Relaxed point defects in MgTe5Sr4 (I4)

Each is one defect in a periodic cell, named by the atoms that it adds and removes. Nearby atoms may have rearranged, and its site needn't be the most stable one. Unless it was free, the lattice is the bulk crystal's, which may come from another functional.

One Te vacancy (Mg5Sr20Te24, charge +2), relaxed in r2SCAN:
49
Lattice="0 10.3462 0 -10.3462 0 0 -5.1731 5.1731 16.709" pbc="T T T"
Te -5.167 5.173 0.012
Te -7.495 0.948 0.053
Te -0.941 2.848 0.053
Te -9.398 7.496 0.054
Te -2.841 9.399 0.051
Te -4.116 2.21 3.33
Te -8.122 4.125 3.333
Te -2.215 6.213 3.329
Te -6.22 8.125 3.335
Sr -3.24 9.316 3.349
Sr -7.095 11.369 3.347
Sr -11.362 3.238 3.352
Sr -9.321 7.099 3.351
Mg -5.174 5.169 3.577
Te -5.167 5.169 6.437
Te -11.288 2.868 6.646
Te -9.392 7.473 6.64
Te -2.864 9.396 6.636
Te -7.476 11.287 6.633
Sr -8.262 4.193 6.715
Sr -12.419 6.148 6.713
Sr -6.147 8.263 6.719
Sr -4.188 12.421 6.715
Mg -10.339 10.346 7.242
Sr -11.319 3.107 10.038
Te -8.059 4.214 10.032
Te -12.631 6.131 10.033
Sr -9.37 7.238 10.036
Te -6.13 8.061 10.034
Sr -3.106 9.372 10.035
Te -10.345 10.345 10.038
Sr -7.236 11.319 10.033
Te -4.213 12.631 10.033
Mg -5.172 5.173 10.302
Te -5.17 5.174 13.319
Sr -8.303 4.19 13.375
Sr -12.384 6.16 13.376
Te -9.37 7.441 13.385
Sr -6.153 8.305 13.375
Te -13.251 9.376 13.385
Te -7.437 11.321 13.382
Sr -4.187 12.39 13.376
Te -11.319 13.257 13.385
Mg -10.343 10.348 13.765
Mg -5.17 5.172 16.192
Sr -9.363 7.24 16.686
Sr -13.447 9.37 16.687
Sr -7.236 11.322 16.684
Sr -11.322 13.451 16.687

One Te vacancy (Mg5Sr20Te24, charge -2), loosely relaxed in r2SCAN:
49
Lattice="0 10.3462 0 -10.3462 0 0 -5.1731 5.1731 16.709" pbc="T T T"
Te -0.936 2.901 0.01
Sr -6.316 8.349 0.021
Te -3.189 9.33 0.005
Mg -8.937 0.35 0.321
Sr -9.375 7.335 3.248
Te -4.267 2.259 3.29
Sr -11.339 3.082 3.33
Te -8.102 4.196 3.3
Te -2.275 6.139 3.325
Sr -3.12 9.375 3.313
Te -6.16 8.063 3.351
Sr -7.327 11.268 3.367
Mg -5.206 5.175 3.687
Te -10.412 10.375 3.882
Te -5.192 5.162 6.555
Sr -4.204 2.069 6.668
Te -11.382 3.021 6.711
Sr -8.292 4.144 6.666
Sr -2.101 6.194 6.679
Te -9.379 7.312 6.656
Sr -6.214 8.253 6.682
Te -3.075 9.352 6.695
Te -7.363 11.314 6.698
Mg -10.417 10.352 6.755
Te -10.372 10.339 9.723
Te -8.107 4.195 10.033
Te -12.617 6.139 10.036
Sr -9.39 7.244 9.995
Te -6.159 8.073 10.04
Sr -3.122 9.362 9.997
Sr -7.271 11.308 10.002
Te -4.232 12.609 10.028
Sr -11.346 13.435 10.023
Mg -5.186 5.155 10.413
Te -5.178 5.155 13.255
Te -9.363 7.429 13.319
Te -13.242 9.369 13.297
Te -7.456 11.29 13.328
Sr -8.287 4.185 13.424
Sr -12.403 6.154 13.399
Sr -6.12 8.266 13.411
Sr -4.2 12.387 13.382
Te -11.336 13.254 13.352
Mg -10.39 10.349 13.722
Te -10.376 10.367 16.59
Te -14.56 12.478 16.637
Sr -9.323 7.252 16.656
Sr -13.426 9.276 16.661
Sr -7.268 11.36 16.686

One Te vacancy (Mg5Sr20Te24, charge +1, atomic moments summing to 0.2 μB), relaxed in r2SCAN:
49
Lattice="0 10.3462 0 -10.3462 0 0 -5.1731 5.1731 16.709" pbc="T T T"
Te -7.465 0.961 0.013
Sr -4.195 2.064 0.001
Te -0.952 2.876 0.014
Te -9.387 7.468 0.015
Sr -6.142 8.28 0.001
Te -2.87 9.384 0.013
Te -4.198 2.203 3.335
Sr -11.317 3.051 3.347
Te -8.121 4.218 3.335
Te -2.219 6.121 3.332
Sr -9.367 7.288 3.348
Te -6.139 8.141 3.338
Sr -3.054 9.36 3.347
Sr -7.282 11.328 3.345
Mg -5.173 5.171 3.613
Te -5.169 5.171 6.492
Sr -4.194 2.071 6.692
Te -11.297 2.891 6.675
Sr -8.267 4.198 6.695
Sr -12.415 6.141 6.693
Te -9.382 7.447 6.673
Sr -6.141 8.268 6.694
Te -2.891 9.382 6.671
Te -7.448 11.299 6.67
Mg -10.34 10.345 7.123
Te -8.059 4.218 10.037
Te -12.631 6.127 10.035
Sr -9.371 7.245 10.034
Te -6.126 8.06 10.035
Sr -13.445 9.371 10.03
Te -10.344 10.345 9.967
Sr -7.243 11.319 10.031
Te -4.218 12.63 10.034
Sr -11.32 13.446 10.033
Mg -5.172 5.172 10.325
Sr -8.294 4.191 13.376
Te -5.169 5.173 13.37
Sr -12.392 6.16 13.375
Te -9.373 7.442 13.38
Sr -6.152 8.297 13.374
Te -13.251 9.38 13.376
Te -7.437 11.318 13.376
Sr -4.187 12.398 13.375
Te -11.314 13.258 13.378
Mg -10.344 10.348 13.753
Mg -5.17 5.171 16.337
Sr -13.449 9.377 16.705
Te -10.34 10.344 16.672
Sr -7.234 11.315 16.704

One Te vacancy (Mg5Sr20Te24, charge -1, atomic moments summing to 0.2 μB), loosely relaxed in r2SCAN:
49
Lattice="0 10.3462 0 -10.3462 0 0 -5.1731 5.1731 16.709" pbc="T T T"
Te -0.936 2.945 0.001
Sr -6.283 8.314 0.004
Te -3.176 9.319 0.01
Mg -9.079 0.381 0.287
Te -4.256 2.249 3.293
Sr -11.336 3.079 3.336
Te -8.099 4.189 3.31
Te -2.289 6.128 3.318
Sr -9.4 7.277 3.308
Te -6.178 8.078 3.342
Sr -3.124 9.367 3.313
Sr -7.317 11.281 3.366
Mg -5.201 5.168 3.695
Te -10.398 10.347 3.795
Te -5.196 5.162 6.56
Sr -4.192 2.074 6.674
Te -11.367 3.009 6.686
Sr -8.294 4.161 6.683
Sr -2.103 6.181 6.666
Te -9.381 7.324 6.672
Sr -6.207 8.251 6.692
Te -3.054 9.351 6.676
Mg -10.409 10.348 6.727
Te -7.363 11.323 6.691
Te -10.368 10.336 9.69
Te -8.103 4.201 10.048
Te -12.62 6.133 10.034
Sr -9.382 7.247 9.996
Te -6.154 8.078 10.043
Sr -3.116 9.37 9.989
Sr -7.273 11.312 10.017
Te -4.231 12.61 10.03
Sr -11.339 13.429 10.004
Mg -5.19 5.159 10.416
Te -5.166 5.166 13.283
Te -9.365 7.44 13.324
Te -13.246 9.371 13.318
Te -7.468 11.301 13.348
Te -11.342 13.248 13.342
Sr -8.297 4.195 13.425
Sr -12.397 6.151 13.385
Sr -6.138 8.273 13.388
Sr -4.215 12.396 13.377
Mg -10.374 10.339 13.74
Te -10.36 10.355 16.599
Sr -9.292 7.241 16.663
Sr -13.419 9.287 16.681
Sr -7.267 11.378 16.699
Te -14.549 12.48 16.679

One Sr vacancy (Mg5Sr19Te25, charge -2), relaxed in r2SCAN:
49
Lattice="0 10.3462 0 -10.3462 0 0 -5.1731 5.1731 16.709" pbc="T T T"
Te -7.406 0.968 0.02
Sr -4.251 2.072 0.017
Te -0.982 2.825 0.017
Te -5.192 5.155 0.023
Sr -2.057 6.091 -0.001
Te -9.521 7.692 0.003
Sr -6.239 8.215 0.012
Te -3.026 9.342 0.018
Mg -10.242 10.459 0.431
Sr -7.223 1.039 3.286
Sr -11.252 3.133 3.282
Te -2.254 6.136 3.342
Sr -9.347 7.195 3.263
Sr -3.114 9.358 3.299
Te -4.165 2.255 3.369
Te -8.071 4.209 3.407
Te -6.148 8.093 3.364
Te -10.334 10.345 3.471
Mg -5.276 5.133 3.616
Te -5.153 5.177 6.613
Te -2.954 9.365 6.635
Sr -4.167 2.073 6.672
Te -11.315 2.96 6.661
Sr -8.263 4.186 6.679
Sr -12.396 6.161 6.658
Te -9.356 7.402 6.653
Sr -6.156 8.275 6.672
Te -7.36 11.323 6.664
Mg -10.315 10.354 6.751
Te -10.331 10.353 9.648
Te -8.115 4.208 10.027
Te -12.564 6.131 10
Sr -9.361 7.268 10.026
Te -6.131 8.106 10.014
Sr -13.418 9.365 9.991
Sr -7.25 11.321 10.026
Te -4.208 12.592 10.007
Sr -11.325 13.426 10.026
Mg -5.153 5.177 10.256
Te -5.161 5.158 13.102
Te -13.226 9.391 13.264
Sr -8.26 4.183 13.421
Sr -12.426 6.189 13.443
Te -9.357 7.425 13.356
Sr -6.068 8.27 13.448
Te -7.427 11.286 13.354
Sr -4.181 12.386 13.436
Te -11.303 13.251 13.352
Mg -10.495 10.278 13.942

One Sr vacancy (Mg5Sr19Te25, charge -1, atomic moments summing to 0.6 μB), relaxed in r2SCAN:
49
Lattice="0 10.3462 0 -10.3462 0 0 -5.1731 5.1731 16.709" pbc="T T T"
Te -7.412 1.003 0.021
Sr -4.262 2.055 0.02
Te -0.938 2.795 0.009
Te -5.198 5.147 0.016
Te -9.527 7.674 0.004
Sr -6.271 8.219 0.011
Te -3.025 9.341 0.011
Mg -10.22 10.437 0.454
Sr -11.255 3.126 3.312
Te -2.259 6.128 3.33
Sr -9.352 7.196 3.289
Te -6.151 8.092 3.349
Sr -3.113 9.355 3.318
Sr -7.223 11.37 3.317
Te -4.167 2.251 3.351
Te -8.066 4.205 3.382
Te -10.336 10.34 3.454
Mg -5.263 5.134 3.621
Te -5.159 5.177 6.595
Te -2.95 9.364 6.638
Sr -4.171 2.071 6.672
Te -11.314 2.952 6.662
Sr -8.267 4.194 6.685
Sr -12.401 6.159 6.663
Te -9.362 7.408 6.653
Sr -6.158 8.277 6.674
Te -7.376 11.329 6.663
Mg -10.32 10.352 6.763
Te -10.337 10.354 9.676
Te -8.107 4.212 10.024
Te -12.569 6.136 10.003
Sr -9.36 7.267 10.024
Te -6.13 8.104 10.01
Sr -13.422 9.368 9.989
Sr -7.251 11.323 10.025
Te -4.207 12.599 10.008
Sr -11.323 13.431 10.026
Mg -5.151 5.178 10.269
Te -5.162 5.162 13.125
Te -13.218 9.398 13.288
Sr -8.262 4.185 13.394
Sr -12.424 6.189 13.411
Te -9.35 7.434 13.377
Sr -6.065 8.274 13.404
Te -7.43 11.287 13.366
Sr -4.183 12.394 13.408
Te -11.304 13.257 13.371
Mg -10.478 10.286 13.905
Sr -7.223 11.281 16.703

One Mg vacancy (Mg4Sr20Te25, charge -1, atomic moments summing to 0.6 μB), relaxed in r2SCAN:
49
Lattice="0 10.3462 0 -10.3462 0 0 -5.1731 5.1731 16.709" pbc="T T T"
Te -7.229 0.985 0.002
Sr -4.101 2.108 0.003
Te -0.985 3.101 0.002
Sr -2.095 6.242 0.002
Te -9.363 7.245 0.004
Sr -6.243 8.234 0
Te -3.113 9.358 0.002
Sr -11.306 3.085 3.332
Te -8.062 4.199 3.342
Te -2.28 6.144 3.346
Sr -9.382 7.255 3.333
Te -6.14 8.066 3.348
Sr -3.087 9.388 3.335
Sr -7.252 11.299 3.335
Te -4.2 2.274 3.35
Mg -5.17 5.171 3.74
Te -10.342 10.342 3.787
Te -5.17 5.171 6.641
Sr -4.159 2.071 6.687
Te -11.341 3.022 6.677
Sr -8.273 4.156 6.682
Sr -12.414 6.186 6.683
Te -9.345 7.321 6.677
Sr -6.182 8.27 6.687
Te -3.023 9.35 6.68
Mg -10.345 10.346 6.682
Te -7.32 11.337 6.68
Te -10.346 10.347 9.615
Te -8.11 4.204 10.019
Te -12.583 6.14 10.017
Sr -9.366 7.259 10.001
Te -6.145 8.114 10.025
Sr -13.435 9.364 10
Sr -7.257 11.326 10
Te -4.202 12.58 10.026
Sr -11.327 13.433 9.999
Mg -5.174 5.172 10.298
Te -5.172 5.171 13.129
Te -9.375 7.454 13.339
Te -13.23 9.373 13.338
Te -7.46 11.317 13.34
Te -11.315 13.235 13.335
Sr -8.275 4.214 13.385
Sr -12.416 6.13 13.384
Sr -6.135 8.272 13.387
Sr -4.209 12.417 13.389
Mg -10.345 10.344 13.785
Te -10.345 10.344 16.618
Sr -13.423 9.275 16.707

One interstitial Te atom (Mg5Sr20Te26, charge -2), relaxed in r2SCAN:
51
Lattice="0 10.3462 0 -10.3462 0 0 -5.1731 5.1731 16.709" pbc="T T T"
Te -7.435 0.975 0.033
Te -1.016 2.894 0.019
Sr -4.195 1.996 0.071
Sr -8.324 4.16 0.085
Mg -10.356 10.316 0.297
Mg -4.898 5.687 2.623
Te -2.077 6.143 3.223
Te -6.19 8.271 3.228
Te -10.333 10.271 3.158
Te -4.156 1.885 3.28
Te -8.47 4.081 3.293
Sr -7.276 1.054 3.398
Sr -1.13 2.984 3.397
Sr -9.304 7.191 3.385
Sr -3.058 9.245 3.387
Te -5.271 5.003 5.127
Sr -4.324 2.184 6.728
Te -11.34 2.811 6.738
Sr -8.119 4.161 6.726
Sr -2.437 5.942 6.73
Te -9.501 7.337 6.738
Sr -6.121 7.865 6.732
Te -2.961 9.3 6.741
Te -7.49 11.128 6.735
Mg -10.388 10.249 7.113
Te -5.27 4.993 8.323
Sr -7.251 11.407 10.047
Sr -9.315 7.165 10.066
Sr -13.444 9.229 10.07
Te -10.342 10.271 10.143
Sr -11.493 13.357 10.053
Te -8.482 4.069 10.17
Te -12.435 6.147 10.229
Te -6.216 8.26 10.228
Te -4.148 12.226 10.185
Mg -4.932 5.661 10.832
Mg -10.371 10.312 13.264
Sr -8.335 4.162 13.375
Te -9.368 7.423 13.437
Te -7.46 11.313 13.4
Sr -4.205 12.34 13.384
Te -11.36 13.208 13.409
Sr -12.366 6.121 13.476
Sr -6.18 8.303 13.469
Te -13.257 9.309 13.454
Te -5.179 5.156 13.554
Te -10.344 10.33 16.592
Sr -7.184 11.309 16.684
Te -14.525 12.568 16.703
Sr -11.347 13.479 16.69
Te -8.105 14.482 16.69

One interstitial Te atom (Mg5Sr20Te26, charge -1, atomic moments summing to 0.5 μB), loosely relaxed in r2SCAN:
51
Lattice="0 10.3462 0 -10.3462 0 0 -5.1731 5.1731 16.709" pbc="T T T"
Te -7.438 0.974 0.036
Te -1.007 2.895 0.023
Te -9.36 7.41 0.003
Sr -4.196 2.016 0.059
Sr -8.316 4.169 0.063
Mg -10.355 10.322 0.325
Mg -4.89 5.721 2.698
Te -10.321 10.281 3.196
Te -4.157 1.936 3.279
Te -8.438 4.097 3.285
Te -2.107 6.142 3.273
Te -6.174 8.243 3.273
Sr -7.264 1.05 3.387
Sr -1.106 2.989 3.38
Sr -9.319 7.2 3.373
Sr -3.05 9.283 3.379
Te -5.362 4.893 5.246
Te -11.376 2.787 6.737
Sr -8.23 4.1 6.733
Sr -2.338 5.935 6.727
Te -9.496 7.305 6.738
Sr -6.177 7.939 6.728
Te -2.979 9.245 6.742
Te -7.506 11.115 6.732
Sr -4.314 12.407 6.725
Mg -10.387 10.22 7.105
Te -5.307 4.9 8.194
Sr -9.322 7.173 10.08
Sr -13.436 9.272 10.079
Te -10.337 10.279 10.112
Sr -7.246 11.398 10.06
Sr -11.464 13.368 10.07
Te -8.431 4.086 10.166
Te -12.458 6.157 10.188
Te -6.195 8.236 10.183
Te -4.149 12.279 10.176
Mg -4.905 5.71 10.758
Mg -10.364 10.324 13.251
Sr -8.316 4.172 13.39
Te -9.371 7.435 13.431
Te -13.247 9.325 13.442
Te -7.463 11.311 13.4
Sr -4.203 12.358 13.396
Te -11.345 13.215 13.409
Te -5.17 5.169 13.471
Sr -12.369 6.128 13.472
Sr -6.172 8.304 13.466
Te -10.343 10.349 16.672
Sr -7.192 11.31 16.691
Sr -11.346 13.483 16.695
Te -8.096 14.497 16.705

One interstitial Mg atom (Mg6Sr20Te25, charge +1, atomic moments summing to 0.3 μB), relaxed in r2SCAN:
51
Lattice="0 10.3462 0 -10.3462 0 0 -5.1731 5.1731 16.709" pbc="T T T"
Te -7.403 0.953 0.021
Te -0.987 2.929 0.015
Sr -2.069 6.153 0.004
Mg -10.337 10.338 0.241
Te -10.378 10.294 3.169
Te -4.24 2.188 3.266
Sr -11.365 3.039 3.3
Te -8.131 4.149 3.261
Mg -5.223 5.089 3.276
Te -2.303 6.068 3.326
Sr -9.403 7.198 3.296
Te -6.168 8.007 3.325
Sr -3.127 9.293 3.282
Sr -7.279 11.256 3.322
Te -5.244 5.037 6.42
Sr -8.432 4.112 6.522
Sr -4.205 12.231 6.527
Te -11.404 2.825 6.633
Te -2.944 9.243 6.627
Sr -2.102 6.057 6.656
Te -9.406 7.359 6.653
Sr -6.185 8.204 6.655
Te -7.452 11.26 6.669
Mg -10.367 10.26 6.935
Mg -5.686 4.245 9.03
Te -10.375 10.294 9.813
Te -8.319 4.107 9.919
Te -4.245 12.378 9.927
Sr -9.311 7.248 10.012
Sr -13.407 9.299 9.958
Sr -7.344 11.285 10.039
Sr -11.435 13.343 9.979
Te -12.43 6.138 10.08
Te -6.155 8.209 10.072
Mg -4.723 5.98 10.975
Sr -8.275 4.215 13.341
Te -13.251 9.361 13.319
Sr -4.207 12.414 13.347
Te -11.315 13.224 13.33
Te -9.34 7.467 13.353
Te -7.464 11.358 13.366
Sr -12.304 6.144 13.472
Sr -6.172 8.373 13.465
Te -5.134 5.234 13.589
Mg -10.368 10.353 13.757
Sr -9.357 7.206 16.691
Sr -13.472 9.34 16.672
Te -10.355 10.317 16.682
Te -14.553 12.571 16.669
Sr -11.34 13.43 16.698
Te -8.111 14.526 16.662

Te in place of one Sr atom (Mg5Sr19Te26, charge +2), relaxed in r2SCAN:
50
Lattice="0 10.3462 0 -10.3462 0 0 -5.1731 5.1731 16.709" pbc="T T T"
Sr -2.1 6.254 0.021
Te -9.199 6.989 0.007
Mg -0.092 0.405 0.065
Te -10.292 10.331 2.882
Te -7.997 4.216 3.042
Te -4.16 2.258 3.299
Te -2.207 6.137 3.317
Te -6.092 8.1 3.302
Sr -7.207 11.291 3.346
Sr -11.286 3.071 3.373
Sr -9.332 7.273 3.386
Sr -3.041 9.387 3.364
Mg -5.056 5.194 3.612
Te -5.212 5.163 6.44
Sr -4.204 2.082 6.686
Te -11.291 2.898 6.699
Sr -2.098 6.143 6.691
Te -9.39 7.432 6.708
Sr -6.144 8.271 6.684
Te -2.874 9.401 6.702
Te -7.483 11.304 6.681
Sr -8.274 4.202 6.769
Mg -10.356 10.35 7.181
Sr -11.339 3.127 10.048
Sr -9.382 7.232 10.047
Te -6.141 8.066 10.043
Sr -3.137 9.383 10.005
Sr -7.249 11.319 10.045
Te -8.052 4.215 10.062
Te -12.671 6.152 10.051
Te -10.372 10.347 10.118
Te -4.224 12.627 10.052
Mg -5.178 5.187 10.519
Sr -12.392 6.121 13.349
Sr -6.185 8.29 13.338
Sr -8.304 4.194 13.363
Te -9.369 7.423 13.382
Te -7.452 11.324 13.409
Sr -4.206 12.401 13.351
Te -11.338 13.262 13.383
Te -5.175 5.17 13.521
Te -13.283 9.344 13.548
Mg -10.318 10.347 13.472
Te -10.498 10.275 16.471
Te -12.616 6.243 16.673
Sr -9.36 7.233 16.705
Te -5.99 8.357 16.693
Te -13.379 9.398 16.681
Sr -11.287 13.475 16.705
Te -8.054 14.606 16.687

Te in place of one Sr atom (Mg5Sr19Te26, charge -2), relaxed in r2SCAN:
50
Lattice="0 10.3462 0 -10.3462 0 0 -5.1731 5.1731 16.709" pbc="T T T"
Te -7.328 0.873 0.043
Sr -4.238 2.045 0.014
Te -1.012 2.838 0.039
Sr -2.229 5.917 0.01
Te -3.242 9.377 0.009
Mg -9.98 0.539 0.678
Sr -9.318 7.138 3.088
Te -2.258 6.097 3.341
Sr -3.058 9.332 3.284
Te -4.108 2.24 3.393
Sr -11.214 3.128 3.353
Te -6.101 8.033 3.371
Sr -7.123 11.332 3.362
Te -8.016 4.134 3.491
Te -10.254 10.339 3.543
Mg -5.246 5.099 3.727
Te -9.31 7.373 6.582
Te -2.905 9.324 6.604
Te -11.27 2.926 6.682
Sr -8.224 4.156 6.726
Te -5.099 5.142 6.719
Sr -12.331 6.131 6.65
Sr -6.12 8.241 6.67
Te -7.294 11.293 6.698
Sr -4.11 12.375 6.711
Mg -10.24 10.303 6.757
Te -10.287 10.3 9.639
Sr -13.384 9.309 9.942
Te -8.095 4.148 10.037
Te -12.497 6.082 9.963
Sr -9.314 7.216 9.996
Te -6.102 8.074 9.994
Sr -7.205 11.276 10.048
Te -4.157 12.518 10.038
Sr -11.295 13.372 10.036
Mg -5.1 5.114 10.141
Te -5.102 5.093 12.975
Te -13.176 9.28 13.167
Te -9.312 7.344 13.343
Te -11.266 13.197 13.343
Sr -12.378 6.106 13.387
Sr -6.016 8.188 13.412
Te -7.448 11.183 13.37
Sr -8.193 14.462 13.422
Sr -14.495 12.297 13.541
Mg -10.469 10.195 13.854
Te -5.368 13.434 16.598
Te -10.464 10.178 16.671
Te -13.786 11.37 16.685
Sr -11.319 13.327 16.705

Te in place of one Sr atom (Mg5Sr19Te26, charge -1, atomic moments summing to 0.6 μB), relaxed in r2SCAN:
50
Lattice="0 10.3462 0 -10.3462 0 0 -5.1731 5.1731 16.709" pbc="T T T"
Te -7.298 0.89 0.036
Sr -4.229 2.036 0.018
Te -1.029 2.872 0.036
Sr -6.137 8.193 0.011
Te -3.101 9.292 0.012
Te -8.631 6.138 0.082
Mg -9.957 0.594 0.705
Sr -9.285 7.153 3.236
Te -2.229 6.125 3.318
Sr -3.055 9.348 3.341
Te -4.111 2.252 3.377
Sr -11.223 3.138 3.365
Te -6.08 8.043 3.368
Sr -7.125 11.331 3.378
Te -8.007 4.138 3.477
Te -10.258 10.338 3.482
Mg -5.247 5.101 3.779
Te -9.313 7.386 6.62
Te -2.884 9.326 6.625
Te -11.27 2.908 6.682
Sr -8.228 4.153 6.727
Te -5.1 5.14 6.709
Sr -12.334 6.124 6.661
Sr -6.109 8.243 6.688
Te -7.316 11.285 6.696
Sr -4.118 12.371 6.705
Mg -10.245 10.316 6.842
Te -10.297 10.294 9.73
Sr -13.393 9.295 9.949
Te -8.093 4.138 10.022
Te -12.51 6.076 9.968
Sr -9.319 7.203 10.014
Te -6.106 8.057 10
Sr -7.211 11.263 10.038
Te -4.168 12.517 10.013
Sr -11.298 13.373 10.033
Mg -5.105 5.115 10.142
Te -5.12 5.085 12.984
Te -13.203 9.27 13.183
Sr -12.396 6.1 13.367
Te -9.328 7.332 13.365
Sr -6.038 8.177 13.395
Te -7.464 11.176 13.371
Sr -4.163 12.268 13.404
Te -11.293 13.189 13.367
Sr -8.216 14.451 13.361
Mg -10.482 10.197 13.753
Te -5.219 13.485 16.395
Te -10.568 10.21 16.604
Sr -7.429 11.115 16.705

Te in place of one Mg atom (Mg4Sr20Te26, charge +2), relaxed in r2SCAN:
50
Lattice="0 10.3462 0 -10.3462 0 0 -5.1731 5.1731 16.709" pbc="T T T"
Te -7.415 0.916 0.018
Sr -4.172 2.137 0.005
Te -0.944 2.918 0.019
Sr -8.219 4.149 0.003
Sr -2.121 6.202 0.002
Te -9.398 7.429 0.017
Sr -6.17 8.213 0.004
Te -2.929 9.433 0.021
Te -10.345 10.347 0.01
Te -10.336 10.351 3.064
Te -4.205 2.284 3.34
Te -8.065 4.209 3.331
Te -2.265 6.141 3.329
Te -6.124 8.067 3.336
Sr -11.318 3.127 3.412
Sr -9.358 7.226 3.414
Sr -3.115 9.377 3.416
Sr -7.213 11.322 3.414
Mg -5.168 5.176 3.642
Te -5.165 5.171 6.629
Te -11.301 2.873 6.703
Sr -8.294 4.192 6.693
Sr -12.38 6.148 6.692
Te -9.368 7.462 6.706
Sr -6.14 8.3 6.696
Te -2.872 9.379 6.706
Te -7.463 11.307 6.705
Sr -4.187 12.39 6.698
Mg -10.337 10.342 7.216
Mg -5.171 5.172 9.589
Sr -11.316 3.11 10.037
Te -8.033 4.215 10.014
Te -12.648 6.128 10.012
Sr -9.374 7.23 10.038
Te -6.131 8.039 10.011
Sr -3.113 9.372 10.041
Sr -7.23 11.315 10.04
Te -4.215 12.652 10.017
Te -10.345 10.343 10.092
Sr -8.293 4.191 13.317
Sr -12.407 6.151 13.314
Sr -6.165 8.283 13.316
Sr -4.186 12.4 13.318
Te -9.384 7.414 13.386
Te -13.288 9.369 13.391
Te -7.408 11.319 13.392
Te -11.317 13.276 13.382
Mg -10.345 10.344 13.572
Te -5.176 5.165 13.672
Te -10.342 10.349 16.527

Te in place of one Mg atom (Mg4Sr20Te26, charge +1, atomic moments summing to 0.6 μB), relaxed in r2SCAN:
50
Lattice="0 10.3462 0 -10.3462 0 0 -5.1731 5.1731 16.709" pbc="T T T"
Te -7.131 1.033 0.015
Sr -4.089 2.113 0.003
Te -0.901 2.93 0.017
Sr -8.189 4.111 0.006
Sr -2.151 6.236 0.003
Te -9.441 7.415 0.013
Sr -6.252 8.233 0.004
Te -3.21 9.314 0.018
Te -10.343 10.346 0.009
Te -10.338 10.35 3.053
Te -8.064 4.213 3.349
Te -2.266 6.14 3.348
Sr -3.133 9.374 3.342
Sr -7.199 11.325 3.34
Te -4.183 2.301 3.369
Sr -11.304 3.12 3.393
Sr -9.373 7.233 3.395
Te -6.15 8.052 3.37
Mg -5.168 5.177 3.61
Te -11.301 2.89 6.704
Sr -8.287 4.189 6.7
Te -5.165 5.174 6.655
Sr -12.387 6.153 6.699
Te -9.372 7.451 6.707
Sr -6.144 8.299 6.689
Te -2.877 9.378 6.682
Te -7.457 11.305 6.68
Sr -4.184 12.39 6.689
Mg -10.338 10.345 7.17
Mg -5.172 5.173 9.615
Sr -11.32 3.109 10.042
Te -8.038 4.218 10.037
Te -12.646 6.129 10.035
Sr -9.371 7.234 10.042
Te -6.128 8.052 10.008
Sr -3.106 9.371 10.033
Te -10.344 10.344 10.026
Sr -7.239 11.32 10.032
Te -4.219 12.643 10.014
Sr -6.143 8.276 13.332
Sr -4.204 12.405 13.334
Sr -8.309 4.188 13.391
Sr -12.387 6.151 13.389
Te -9.357 7.439 13.354
Te -13.276 9.377 13.377
Te -7.419 11.309 13.375
Te -11.338 13.247 13.354
Te -5.174 5.164 13.666
Mg -10.344 10.342 13.653
Te -10.342 10.346 16.58

Sr in place of one Te atom (Mg5Sr21Te24, charge +2), relaxed in r2SCAN:
50
Lattice="0 10.3462 0 -10.3462 0 0 -5.1731 5.1731 16.709" pbc="T T T"
Te -5.168 5.173 0.068
Mg -10.348 10.339 0.926
Sr -7.066 1.049 3.128
Sr -1.026 3.268 3.127
Sr -9.317 7.076 3.128
Sr -3.276 9.297 3.128
Te -4.079 2.179 3.308
Te -8.142 4.108 3.302
Te -2.202 6.235 3.299
Te -6.264 8.169 3.306
Mg -5.171 5.174 3.362
Sr -10.345 10.348 4.834
Te -5.171 5.174 6.263
Sr -4.208 2.093 6.641
Te -11.257 2.772 6.598
Sr -8.25 4.211 6.641
Sr -2.092 6.137 6.638
Te -9.433 7.574 6.594
Sr -6.137 8.255 6.644
Te -2.772 9.429 6.593
Te -7.573 11.265 6.593
Mg -10.35 10.347 7.832
Te -8.102 4.189 9.934
Te -12.596 6.15 9.932
Te -6.163 8.097 9.933
Te -4.193 12.592 9.932
Sr -11.339 3.14 10.066
Sr -9.362 7.202 10.068
Sr -3.149 9.353 10.068
Sr -7.207 11.335 10.067
Mg -5.176 5.173 10.354
Te -10.353 10.344 10.454
Te -5.171 5.175 13.136
Sr -8.259 4.201 13.344
Sr -12.432 6.15 13.346
Sr -6.149 8.26 13.345
Sr -4.195 12.436 13.345
Te -9.385 7.431 13.363
Te -13.266 9.387 13.359
Te -7.425 11.311 13.356
Te -11.307 13.266 13.357
Mg -10.344 10.347 13.751
Sr -9.345 7.227 16.635
Sr -13.459 9.35 16.631
Sr -7.227 11.343 16.627
Sr -11.342 13.464 16.633
Te -12.597 6.148 16.665
Te -6.143 8.089 16.663
Te -14.545 12.605 16.664
Te -8.084 14.546 16.664

Sr in place of one Te atom (Mg5Sr21Te24, charge +4), loosely relaxed in r2SCAN:
50
Lattice="0 10.3462 0 -10.3462 0 0 -5.1731 5.1731 16.709" pbc="T T T"
Te -7.493 0.951 0.014
Te -0.946 2.854 0.012
Te -9.397 7.494 0.011
Te -2.845 9.4 0.014
Te -5.168 5.175 0.218
Sr -6.901 1.084 3.202
Sr -1.08 3.437 3.203
Sr -9.259 6.904 3.202
Sr -3.438 9.26 3.203
Te -3.967 2.145 3.322
Te -8.202 3.968 3.322
Mg -5.168 5.172 3.254
Te -2.137 6.372 3.322
Te -6.375 8.203 3.326
Sr -10.34 10.346 4.869
Te -5.172 5.174 6.135
Te -11.244 2.761 6.588
Te -9.447 7.583 6.588
Te -2.761 9.447 6.581
Te -7.581 11.245 6.579
Sr -4.204 2.112 6.689
Sr -8.233 4.2 6.685
Sr -2.11 6.142 6.684
Sr -6.143 8.233 6.693
Mg -10.356 10.343 7.864
Te -8.062 4.203 9.973
Te -12.636 6.14 9.971
Te -6.149 8.061 9.974
Te -4.205 12.627 9.972
Sr -11.332 3.143 10.101
Sr -9.368 7.2 10.102
Sr -3.151 9.361 10.107
Sr -7.205 11.328 10.106
Mg -5.175 5.17 10.36
Te -10.352 10.344 10.478
Te -5.172 5.176 13.295
Sr -8.3 4.192 13.359
Sr -12.394 6.161 13.359
Te -9.374 7.44 13.403
Sr -6.159 8.3 13.36
Te -13.257 9.378 13.401
Te -7.439 11.322 13.402
Sr -4.19 12.397 13.36
Te -11.322 13.259 13.4
Mg -10.347 10.349 13.708
Mg -5.171 5.174 16.165
Sr -9.342 7.237 16.645
Sr -13.454 9.348 16.646
Sr -7.233 11.349 16.647
Sr -11.347 13.457 16.646
